Relaxed structures: bilayer Cu3Se2O6Cl2

The layers stand free in vacuum.

One layer alone (2 Cl, 3 Cu, 6 O and 2 Se atoms), relaxed in r2SCAN+rVV10:
13
Lattice="5.4285 0.0161 0 -3.5269 5.0685 0 0 0 27" pbc="T T F"
Cl 3.532 2.458 14.362
Se 0.434 0.302 15.154
Cu -0.6 3.343 15.938
O 0.573 1.833 15.991
O -1.609 4.968 15.991
O 1.195 4.593 16.084
Cu 2.18 1.516 17.039
O -0.36 3.511 17.991
O 3.79 1.202 18.083
O 2.444 3.136 18.083
Cu 1.434 4.759 18.137
Se -1.501 2.717 18.921
Cl 0.834 0.58 19.707
